Computed properties of YInAsCl3 (Pmmm)

This crystal was built from Y2AsCl3 (P4/mmm; itself a randomly generated crystal) by making a 1 + 1 superlattice of Y and In (100) planes ({110} on the underlying tetragonal axes).

Method
We optimised the atoms and lattice with plane-wave PBE in GPAW, keeping the symmetry. For comparison we relaxed it with the machine-learned potential PET-MAD-S 1.6 and LDA (VASP).

Computing times, on virtual CPUs of a shared server
Method | k-points | One run
PBE (GPAW) | 7×6×6 | 3.4 min on 2 CPUs
LDA (VASP) | 7×6×6 | not given
LAK (VASP) | 7×6×6 | not given
PET-MAD-S 1.6 | n/a | under 1 s on 1 CPU
One run is the wall time to compute the 6-atom cell from scratch, at fixed geometry with those k-points, plus any analysis of its bands, orbitals and charges, which differs between methods.

A machine-learned potential finds that this structure, once disturbed, distorts and gains at least 181 meV per atom. The density of states is a broadened average over interpolated bands, and can be 20% or more from the value at the Fermi level itself. The orbitals' densities at the program's own Fermi level add up to more than the PBE density of states. Two such values in three are over 10% too low, and some by half.

Structure
data_YInAsCl3
_symmetry_space_group_name_H-M 'Pmmm'
_symmetry_Int_Tables_number 47
_cell_length_a 5.29
_cell_length_b 5.466
_cell_length_c 5.934
_cell_angle_alpha 90
_cell_angle_beta 90
_cell_angle_gamma 90
loop_
_atom_site_label
_atom_site_fract_x
_atom_site_fract_y
_atom_site_fract_z
Cl1 0 0 0
Cl2 0.5 0 0.5
Cl3 0.5 0.5 0
As1 0 0.5 0.5
In1 0 0 0.5
Y1 0 0.5 0

Properties
Property | Method and value
Formation energy (eV/atom) | PBE gives −1.197, PET-MAD-S 1.6 gives −1.416, LDA gives −1.289
Volume per atom (Å³) | PBE gives 28.60, PET-MAD-S 1.6 gives 27.60, LDA gives 26.44
Bulk modulus (GPa) | PET-MAD-S 1.6 gives 47
Density of states within 0.4 eV of E_F (states/eV per atom) | PBE gives 0.38, LDA gives 0.34

It has no band gap in PBE.

Stability
At 0 K, PET-MAD-S 1.6 finds it unstable, with imaginary vibration at the zone centre (down to 109i cm⁻¹).